Relaxed structures: amorphous Ti0.8La0.2O1.63N0.18 on 4H-SiC

The learned potential PET-MAD made the insulator by melting and quenching. DFT then relaxed each cell, the stacks only partly.

A periodic stack with two interfaces, and hydrogen caps where the channel is cut (C120H24La7N7O68Si120Ti28), relaxed in r2SCAN:
374
Lattice="9.2284 5.328 0 -9.2284 5.328 0 0 0 44.3081" pbc="T T T"
Si 1.575 2.697 0.012
Si -3.089 5.295 0.018
Si 4.631 7.979 0.001
Si -0.031 5.3 0.07
Si 0.012 10.624 0.135
C 4.63 4.449 0.524
C 0.021 1.782 0.601
C -4.636 4.434 0.623
C -6.123 7.11 0.593
C -3.059 7.081 0.627
C -0.001 7.1 0.598
C 3.065 7.1 0.576
C 6.172 7.091 0.638
C -7.672 4.44 0.673
C -1.555 4.421 0.659
C 1.543 4.456 0.661
C -1.54 9.75 0.664
Si -3.07 1.772 2.511
Si 0.002 1.782 2.511
Si -7.68 4.439 2.533
Si -4.623 4.44 2.505
Si -1.545 4.431 2.527
Si 1.543 4.445 2.528
Si 4.617 4.444 2.48
Si -6.144 7.101 2.498
Si -3.073 7.097 2.513
Si 0 7.105 2.505
Si 3.072 7.102 2.492
Si -1.544 9.762 2.533
C -1.538 0.888 3.142
C 1.538 0.888 3.142
C -6.152 3.552 3.142
C -3.076 3.552 3.142
C 0 3.552 3.142
C 3.076 3.552 3.142
C 6.152 3.552 3.142
C -4.614 6.216 3.142
C -1.538 6.216 3.142
C 1.538 6.216 3.142
C 4.614 6.216 3.142
C 0 8.88 3.142
Si -1.538 0.888 5.036
Si 1.538 0.888 5.036
Si -6.152 3.552 5.036
Si -3.076 3.552 5.036
Si 0 3.552 5.036
Si 3.076 3.552 5.036
Si 6.152 3.552 5.036
Si -4.614 6.216 5.036
Si -1.538 6.216 5.036
Si 1.538 6.216 5.036
Si 4.614 6.216 5.036
Si 0 8.88 5.036
C -3.076 1.776 5.666
C 0 1.776 5.666
C 3.076 1.776 5.666
C -7.69 4.44 5.666
C -4.614 4.44 5.666
C -1.538 4.44 5.666
C 1.538 4.44 5.666
C 4.614 4.44 5.666
C 7.69 4.44 5.666
C -3.076 7.104 5.666
C 0 7.104 5.666
C 3.076 7.104 5.666
Si -3.076 1.776 7.554
Si 0 1.776 7.554
Si 3.076 1.776 7.554
Si -7.69 4.44 7.554
Si -4.614 4.44 7.554
Si -1.538 4.44 7.554
Si 1.538 4.44 7.554
Si 4.614 4.44 7.554
Si 7.69 4.44 7.554
Si -3.076 7.104 7.554
Si 0 7.104 7.554
Si 3.076 7.104 7.554
C 0 0 8.178
C -4.614 2.664 8.178
C -1.538 2.664 8.178
C 1.538 2.664 8.178
C 4.614 2.664 8.178
C -6.152 5.328 8.178
C -3.076 5.328 8.178
C 0 5.328 8.178
C 3.076 5.328 8.178
C 6.152 5.328 8.178
C -1.538 7.992 8.178
C 1.538 7.992 8.178
Si 0 0 10.071
Si -4.614 2.664 10.071
Si -1.538 2.664 10.071
Si 1.538 2.664 10.071
Si 4.614 2.664 10.071
Si -6.152 5.328 10.071
Si -3.076 5.328 10.071
Si 0 5.328 10.071
Si 3.076 5.328 10.071
Si 6.152 5.328 10.071
Si -1.538 7.992 10.071
Si 1.538 7.992 10.071
C -3.076 1.776 10.702
C 0 1.776 10.702
C 3.076 1.776 10.702
C -7.69 4.44 10.702
C -4.614 4.44 10.702
C -1.538 4.44 10.702
C 1.538 4.44 10.702
C 4.614 4.44 10.702
C 7.69 4.44 10.702
C -3.076 7.104 10.702
C 0 7.104 10.702
C 3.076 7.104 10.702
H -3.076 1.776 11.772
H 0 1.776 11.772
H 3.076 1.776 11.772
H -7.69 4.44 11.772
H -4.614 4.44 11.772
H -1.538 4.44 11.772
H 1.538 4.44 11.772
H 4.614 4.44 11.772
H 7.69 4.44 11.772
H -3.076 7.104 11.772
H 0 7.104 11.772
H 3.076 7.104 11.772
H -3.076 1.776 15.632
H 0 1.776 15.632
H 3.076 1.776 15.632
H -7.69 4.44 15.632
H -4.614 4.44 15.632
H -1.538 4.44 15.632
H 1.538 4.44 15.632
H 4.614 4.44 15.632
H 7.69 4.44 15.632
H -3.076 7.104 15.632
H 0 7.104 15.632
H 3.076 7.104 15.632
C -3.076 1.776 16.702
C 0 1.776 16.702
C 3.076 1.776 16.702
C -7.69 4.44 16.702
C -4.614 4.44 16.702
C -1.538 4.44 16.702
C 1.538 4.44 16.702
C 4.614 4.44 16.702
C 7.69 4.44 16.702
C -3.076 7.104 16.702
C 0 7.104 16.702
C 3.076 7.104 16.702
Si 0 0 17.333
Si -4.614 2.664 17.333
Si -1.538 2.664 17.333
Si 1.538 2.664 17.333
Si 4.614 2.664 17.333
Si -6.152 5.328 17.333
Si -3.076 5.328 17.333
Si 0 5.328 17.333
Si 3.076 5.328 17.333
Si 6.152 5.328 17.333
Si -1.538 7.992 17.333
Si 1.538 7.992 17.333
C 0 0 19.227
C -4.614 2.664 19.227
C -1.538 2.664 19.227
C 1.538 2.664 19.227
C 4.614 2.664 19.227
C -6.152 5.328 19.227
C -3.076 5.328 19.227
C 0 5.328 19.227
C 3.076 5.328 19.227
C 6.152 5.328 19.227
C -1.538 7.992 19.227
C 1.538 7.992 19.227
Si -3.076 1.776 19.85
Si 0 1.776 19.85
Si 3.076 1.776 19.85
Si -7.69 4.44 19.85
Si -4.614 4.44 19.85
Si -1.538 4.44 19.85
Si 1.538 4.44 19.85
Si 4.614 4.44 19.85
Si 7.69 4.44 19.85
Si -3.076 7.104 19.85
Si 0 7.104 19.85
Si 3.076 7.104 19.85
C -3.076 1.776 21.738
C 0 1.776 21.738
C 3.076 1.776 21.738
C -7.69 4.44 21.738
C -4.614 4.44 21.738
C -1.538 4.44 21.738
C 1.538 4.44 21.738
C 4.614 4.44 21.738
C 7.69 4.44 21.738
C -3.076 7.104 21.738
C 0 7.104 21.738
C 3.076 7.104 21.738
Si -1.538 0.888 22.369
Si 1.538 0.888 22.369
Si -6.152 3.552 22.369
Si -3.076 3.552 22.369
Si 0 3.552 22.369
Si 3.076 3.552 22.369
Si 6.152 3.552 22.369
Si -4.614 6.216 22.369
Si -1.538 6.216 22.369
Si 1.538 6.216 22.369
Si 4.614 6.216 22.369
Si 0 8.88 22.369
C -1.538 0.888 24.262
C 1.538 0.888 24.262
C -6.152 3.552 24.262
C -3.076 3.552 24.262
C 0 3.552 24.262
C 3.076 3.552 24.262
C 6.152 3.552 24.262
C -4.614 6.216 24.262
C -1.538 6.216 24.262
C 1.538 6.216 24.262
C 4.614 6.216 24.262
C 0 8.88 24.262
Si 0.001 1.78 24.886
Si -4.61 4.443 24.91
Si -1.536 4.44 24.894
Si 1.531 4.435 24.89
Si 4.611 4.446 24.881
Si 7.695 4.444 24.897
Si -6.157 7.095 24.883
Si -3.08 7.096 24.882
Si -0.001 7.109 24.892
Si 3.083 7.1 24.884
Si 6.147 7.101 24.907
Si 1.537 9.767 24.892
C -0.001 1.785 26.757
C -1.535 4.44 26.773
C 1.523 4.429 26.778
C 4.599 4.449 26.768
C -4.603 4.452 26.826
C 7.698 4.455 26.799
C -6.169 7.085 26.778
C -3.095 7.096 26.767
C -0.005 7.124 26.788
C 3.091 7.096 26.765
C 6.139 7.098 26.819
C 1.538 9.765 26.781
Si 4.584 2.663 27.311
Si 0.014 0.03 27.412
Si -4.62 2.672 27.433
Si -1.531 2.662 27.405
Si 1.524 2.652 27.398
Si -6.162 5.315 27.427
Si -3.043 5.325 27.447
Si -0.009 5.334 27.408
Si 3.047 5.325 27.387
Si 6.149 5.316 27.417
Si -1.566 8.004 27.377
Si 1.561 7.988 27.369
O 0.133 0.194 29.03
O -1.542 2.646 29.012
O 4.495 2.773 28.98
O 2.87 5.279 29.038
O 1.789 7.905 29.007
O -1.806 7.964 29.009
O 1.615 2.571 29.052
O -4.694 2.802 29.093
O 6.113 5.133 29.065
O -6.251 5.224 29.09
O -2.834 5.355 29.098
N -0.015 5.541 29.119
Ti 5.813 3.566 30
Ti -6.136 3.614 30.149
Ti -1.472 6.242 30.123
Ti 1.489 6.188 30.178
Ti 1.191 0.926 30.364
Ti 2.856 3.503 30.355
La -2.665 2.932 30.805
O -0.021 7.31 30.886
O -7.732 4.542 31.126
O 4.517 3.942 31.211
O -2.791 7.458 31.163
O 2.552 2.023 31.303
O 1.802 4.713 31.264
O 2.466 7.504 31.401
O -4.891 3.741 31.534
O -0.055 1.601 31.566
O -1.467 5.087 31.741
Ti 0.573 8.487 32.195
O 6.476 6.301 32.314
O -0.93 9.257 32.838
Ti -3.283 7.402 32.893
Ti 3.425 8.161 33.002
O 0.573 6.689 33.209
Ti 0.166 1.92 33.375
Ti -0.552 5.433 33.383
O -4.694 6.436 33.437
Ti 6.901 5.189 33.531
O 1.892 8.948 33.62
O 5.609 3.664 33.668
O 0.161 3.716 33.77
O 3.59 6.49 33.757
O -2.046 6.605 33.986
O 1.7 1.449 34.105
La 3.167 3.328 34.051
O -4.541 3.669 34.191
O -0.835 0.761 34.406
Ti -4.532 5.256 35.017
O 5.905 5.841 35.103
Ti 3.86 6.518 35.575
La 0.871 10.086 35.571
N -0.332 5.828 35.766
Ti -1.782 6.957 35.847
O -5.12 7.32 35.812
O -2.957 5.227 36.087
O -1.157 8.637 36.092
O -5.882 4.859 36.197
N 3.045 4.919 36.2
O 2.404 7.447 36.223
O -1.495 2.551 36.735
Ti 6.573 6.288 36.714
Ti -1.256 4.31 36.904
Ti 1.256 5.915 36.853
O 5.02 7.275 36.968
O 1.504 1.057 37.242
Ti -5.948 6.65 37.262
O 8.239 5.402 37.482
O 0.509 4.308 37.555
N 5.802 4.696 37.685
O -2.514 7.247 37.682
Ti 3.913 4.483 37.931
Ti -1.846 9.162 37.978
O 0.657 7.225 38.078
O 3.321 2.788 38.446
La 3.558 8.532 38.364
O -4.961 5.585 38.537
O -1.939 4.579 38.591
Ti -3.16 5.917 38.779
La 0.048 2.071 38.856
O 3.377 5.898 38.884
Ti 0.414 7.68 39.804
O -1.307 8.581 39.798
O -4.085 3.169 40.043
O 1.779 8.897 40.013
O -1.96 1.181 40.139
O 1.359 3.571 40.29
O 5.117 3.858 40.42
O -3.202 6.58 40.426
O 0.862 6.221 40.636
O 0.788 0.785 40.654
La 4.708 6.132 40.941
La 3.111 2.042 41.004
Ti -2.909 8.182 41.319
Ti -1.199 1 41.722
Ti -3.253 3.584 41.723
Ti -7.725 4.562 41.729
Ti 1.28 4.711 41.681
N -1.612 2.618 42.517
N -6.33 5.379 42.509
N -4.444 2.604 42.614
O 2.921 5.313 42.567
O 6.444 5.37 42.601
O -4.397 7.913 42.629
O 1.684 2.918 42.704
O -3.128 5.141 42.695
O -1.648 8.027 42.662
O 1.435 8.245 42.664
O -0.103 5.115 42.758
O -0.028 10.507 42.797
Si -6.159 5.329 44.247
Si -1.534 2.666 44.279
Si 3.052 5.33 44.261
Si 6.211 5.34 44.275
Si -4.562 7.968 44.281
Si -1.538 7.984 44.303
Si 1.524 8.019 44.283

A periodic stack with two interfaces, and hydrogen caps where the channel is cut (C120H24La7N7O68Si120Ti28), relaxed in r2SCAN:
374
Lattice="9.2284 5.328 0 -9.2284 5.328 0 0 0 44.7306" pbc="T T T"
Si -4.6 2.676 0.037
Si 4.598 2.673 0.021
Si -6.144 5.332 0.013
Si -3.066 5.317 0.007
Si 6.158 5.34 0.083
Si -1.528 2.7 0.154
C -0.001 1.777 0.649
C 3.048 1.785 0.604
C -4.608 4.446 0.642
C 1.533 4.443 0.594
C 7.697 4.446 0.605
C -7.693 4.457 0.592
C 4.609 4.458 0.635
C -3.085 7.098 0.603
C -0.019 7.118 0.576
C 3.076 7.11 0.577
C -3.074 1.788 0.682
C -1.525 4.479 0.659
Si 0.006 1.77 2.525
Si 3.066 1.777 2.503
Si -7.694 4.444 2.492
Si -4.613 4.441 2.525
Si 1.537 4.439 2.498
Si 4.611 4.444 2.519
Si -1.533 4.455 2.535
Si -3.073 7.1 2.5
Si -0.006 7.105 2.482
Si 3.075 7.104 2.494
Si -1.531 9.766 2.502
Si 6.151 7.103 2.55
C -1.538 0.888 3.142
C 1.538 0.888 3.142
C -6.152 3.552 3.142
C -3.076 3.552 3.142
C 0 3.552 3.142
C 3.076 3.552 3.142
C 6.152 3.552 3.142
C -4.614 6.216 3.142
C -1.538 6.216 3.142
C 1.538 6.216 3.142
C 4.614 6.216 3.142
C 0 8.88 3.142
Si -1.538 0.888 5.036
Si 1.538 0.888 5.036
Si -6.152 3.552 5.036
Si -3.076 3.552 5.036
Si 0 3.552 5.036
Si 3.076 3.552 5.036
Si 6.152 3.552 5.036
Si -4.614 6.216 5.036
Si -1.538 6.216 5.036
Si 1.538 6.216 5.036
Si 4.614 6.216 5.036
Si 0 8.88 5.036
C -3.076 1.776 5.666
C 0 1.776 5.666
C 3.076 1.776 5.666
C -7.69 4.44 5.666
C -4.614 4.44 5.666
C -1.538 4.44 5.666
C 1.538 4.44 5.666
C 4.614 4.44 5.666
C 7.69 4.44 5.666
C -3.076 7.104 5.666
C 0 7.104 5.666
C 3.076 7.104 5.666
Si -3.076 1.776 7.554
Si 0 1.776 7.554
Si 3.076 1.776 7.554
Si -7.69 4.44 7.554
Si -4.614 4.44 7.554
Si -1.538 4.44 7.554
Si 1.538 4.44 7.554
Si 4.614 4.44 7.554
Si 7.69 4.44 7.554
Si -3.076 7.104 7.554
Si 0 7.104 7.554
Si 3.076 7.104 7.554
C 0 0 8.178
C -4.614 2.664 8.178
C -1.538 2.664 8.178
C 1.538 2.664 8.178
C 4.614 2.664 8.178
C -6.152 5.328 8.178
C -3.076 5.328 8.178
C 0 5.328 8.178
C 3.076 5.328 8.178
C 6.152 5.328 8.178
C -1.538 7.992 8.178
C 1.538 7.992 8.178
Si 0 0 10.071
Si -4.614 2.664 10.071
Si -1.538 2.664 10.071
Si 1.538 2.664 10.071
Si 4.614 2.664 10.071
Si -6.152 5.328 10.071
Si -3.076 5.328 10.071
Si 0 5.328 10.071
Si 3.076 5.328 10.071
Si 6.152 5.328 10.071
Si -1.538 7.992 10.071
Si 1.538 7.992 10.071
C -3.076 1.776 10.702
C 0 1.776 10.702
C 3.076 1.776 10.702
C -7.69 4.44 10.702
C -4.614 4.44 10.702
C -1.538 4.44 10.702
C 1.538 4.44 10.702
C 4.614 4.44 10.702
C 7.69 4.44 10.702
C -3.076 7.104 10.702
C 0 7.104 10.702
C 3.076 7.104 10.702
H -3.076 1.776 11.772
H 0 1.776 11.772
H 3.076 1.776 11.772
H -7.69 4.44 11.772
H -4.614 4.44 11.772
H -1.538 4.44 11.772
H 1.538 4.44 11.772
H 4.614 4.44 11.772
H 7.69 4.44 11.772
H -3.076 7.104 11.772
H 0 7.104 11.772
H 3.076 7.104 11.772
H -3.076 1.776 15.632
H 0 1.776 15.632
H 3.076 1.776 15.632
H -7.69 4.44 15.632
H -4.614 4.44 15.632
H -1.538 4.44 15.632
H 1.538 4.44 15.632
H 4.614 4.44 15.632
H 7.69 4.44 15.632
H -3.076 7.104 15.632
H 0 7.104 15.632
H 3.076 7.104 15.632
C -3.076 1.776 16.702
C 0 1.776 16.702
C 3.076 1.776 16.702
C -7.69 4.44 16.702
C -4.614 4.44 16.702
C -1.538 4.44 16.702
C 1.538 4.44 16.702
C 4.614 4.44 16.702
C 7.69 4.44 16.702
C -3.076 7.104 16.702
C 0 7.104 16.702
C 3.076 7.104 16.702
Si 0 0 17.333
Si -4.614 2.664 17.333
Si -1.538 2.664 17.333
Si 1.538 2.664 17.333
Si 4.614 2.664 17.333
Si -6.152 5.328 17.333
Si -3.076 5.328 17.333
Si 0 5.328 17.333
Si 3.076 5.328 17.333
Si 6.152 5.328 17.333
Si -1.538 7.992 17.333
Si 1.538 7.992 17.333
C 0 0 19.227
C -4.614 2.664 19.227
C -1.538 2.664 19.227
C 1.538 2.664 19.227
C 4.614 2.664 19.227
C -6.152 5.328 19.227
C -3.076 5.328 19.227
C 0 5.328 19.227
C 3.076 5.328 19.227
C 6.152 5.328 19.227
C -1.538 7.992 19.227
C 1.538 7.992 19.227
Si -3.076 1.776 19.85
Si 0 1.776 19.85
Si 3.076 1.776 19.85
Si -7.69 4.44 19.85
Si -4.614 4.44 19.85
Si -1.538 4.44 19.85
Si 1.538 4.44 19.85
Si 4.614 4.44 19.85
Si 7.69 4.44 19.85
Si -3.076 7.104 19.85
Si 0 7.104 19.85
Si 3.076 7.104 19.85
C -3.076 1.776 21.738
C 0 1.776 21.738
C 3.076 1.776 21.738
C -7.69 4.44 21.738
C -4.614 4.44 21.738
C -1.538 4.44 21.738
C 1.538 4.44 21.738
C 4.614 4.44 21.738
C 7.69 4.44 21.738
C -3.076 7.104 21.738
C 0 7.104 21.738
C 3.076 7.104 21.738
Si -1.538 0.888 22.369
Si 1.538 0.888 22.369
Si -6.152 3.552 22.369
Si -3.076 3.552 22.369
Si 0 3.552 22.369
Si 3.076 3.552 22.369
Si 6.152 3.552 22.369
Si -4.614 6.216 22.369
Si -1.538 6.216 22.369
Si 1.538 6.216 22.369
Si 4.614 6.216 22.369
Si 0 8.88 22.369
C -1.538 0.888 24.262
C 1.538 0.888 24.262
C -6.152 3.552 24.262
C -3.076 3.552 24.262
C 0 3.552 24.262
C 3.076 3.552 24.262
C 6.152 3.552 24.262
C -4.614 6.216 24.262
C -1.538 6.216 24.262
C 1.538 6.216 24.262
C 4.614 6.216 24.262
C 0 8.88 24.262
Si 0.003 1.777 24.904
Si 3.08 1.778 24.88
Si -4.617 4.433 24.875
Si -1.528 4.433 24.9
Si 1.54 4.439 24.926
Si 4.607 4.437 24.888
Si -3.077 7.106 24.877
Si 0.003 7.1 24.883
Si 3.069 7.094 24.924
Si 6.151 7.096 24.867
Si -1.536 9.768 24.895
Si 1.54 9.763 24.901
C -6.132 7.099 26.747
C 6.145 7.071 26.724
C 0.009 1.773 26.802
C -4.614 4.413 26.753
C -1.52 4.415 26.812
C 4.606 4.421 26.766
C -3.073 7.099 26.76
C 0.004 7.093 26.752
C -1.532 9.762 26.806
C 1.546 9.756 26.805
C 1.541 4.427 26.854
C 3.058 7.077 26.861
Si -3.076 5.313 27.315
Si 6.13 5.3 27.349
Si -1.564 2.613 27.407
Si 1.573 2.628 27.435
Si -9.213 5.33 27.421
Si -6.131 5.329 27.366
Si 0.005 5.343 27.443
Si -4.602 7.984 27.394
Si -1.531 7.969 27.368
Si 1.511 7.986 27.45
Si 4.624 7.963 27.371
Si 3.096 5.281 27.525
O -3.096 5.333 28.933
O -1.754 2.41 29.025
O 5.978 5.294 29.017
O -9.158 5.366 29.05
O -6.042 5.462 28.991
O -1.463 7.894 29.008
O 4.766 7.878 28.999
O 1.734 2.518 29.07
O 4.616 2.705 29.057
O 0.038 5.534 29.11
O 1.286 7.976 29.104
O 3.187 5.107 29.159
Ti 6.023 7.003 30.029
Ti -0.106 7.253 30.041
Ti -5.932 6.893 30.146
Ti 4.805 4.386 30.404
Ti -3.434 4.946 30.612
Ti 0.107 0.839 30.676
La 1.483 4.263 30.819
O -0.176 2.674 31.161
O 7.505 5.934 31.158
O 1.945 1.247 31.349
O -3.372 3.182 31.278
O 3.553 3.325 31.266
O -4.744 5.944 31.263
O 4.807 6.117 31.261
O -1.825 5.263 31.381
O -1.037 7.858 31.634
O 0.895 6.367 31.67
O 5.914 3.854 31.811
O 0.35 10.092 31.873
Ti -1.501 3.423 32.142
Ti -1.49 9.617 32.215
O 2.992 7.993 32.811
Ti -0.835 6.248 32.938
Ti 4.907 7.609 33.06
La -6.808 5.104 33.185
O 2.552 4.922 33.299
Ti 1.876 6.598 33.266
O -2.263 2.357 33.411
N -0.534 4.341 33.401
O -4.304 4.04 33.722
La 4.377 3.601 33.759
O -5.069 6.633 33.813
O 7.672 4.467 33.988
O -2.284 6.559 33.99
N 0.311 7.027 34.258
O 4.683 6.591 34.458
Ti -3.847 5.585 34.688
Ti -1.12 3.184 34.902
N 0.947 0.713 35.031
Ti 8.54 5.37 35.538
O -1.75 1.499 35.742
O -2.356 4.199 35.698
Ti -1.297 7.268 35.654
O 0.321 3.368 36.044
O -3.388 7.142 36.019
O 3.206 2.502 36.075
O -4.958 5.032 36.091
Ti 1.538 1.984 36.505
O -1.246 8.929 36.483
La -3.934 2.582 36.558
O -0.727 6.292 36.938
Ti -4.796 6.624 37.13
O 0.015 0.076 37.445
O -6.619 6.126 38.018
La -0.683 4.32 38.175
O 6.346 5.269 38.245
O -3.448 5.562 38.172
O -2.299 2.636 38.295
O 3.762 7.581 38.285
Ti -1.527 9.539 38.342
N 1.263 2.874 38.356
O -4.687 7.757 38.727
Ti -8.193 5.455 38.995
Ti 2.625 2.451 39.387
O 1.579 9.104 39.517
Ti -2.2 1.339 39.559
Ti -3.204 6.602 39.554
O -2.021 8.095 39.582
N 8.465 5.285 39.844
Ti 3.085 8.021 39.805
O 1.626 1.225 40.528
O -2.122 5.297 40.517
O 2.968 3.93 40.638
O -4.971 3.786 40.722
O 0.313 4.427 40.701
O 5.562 6.33 40.724
O 2.105 6.643 40.678
N -1.453 2.422 40.986
O -4.455 6.58 40.959
La 5.21 3.849 41.459
La -0.017 8.599 41.529
Ti 1.868 5.092 41.574
Ti -1.193 4.322 41.732
Ti 0.276 1.571 41.883
Ti -4.603 5.071 41.963
Ti -3.013 1.796 42.264
N -0.016 0.128 42.912
O 1.296 2.653 43.035
O 0.005 5.266 43.026
O 3.022 5.253 43.047
O -1.671 8.109 43.018
O -4.377 2.715 43.109
O -3.034 5.144 43.065
O -5.972 5.296 43.097
O 6.143 5.482 43.142
O 1.472 8.037 43.069
O 4.566 2.732 43.155
O -1.556 2.781 43.239
Si -1.576 8.009 44.648
Si -0.004 0.021 44.654
Si 1.502 2.666 44.689
Si 0.006 5.345 44.698
Si 3.07 5.323 44.698
Si 1.526 8.011 44.674
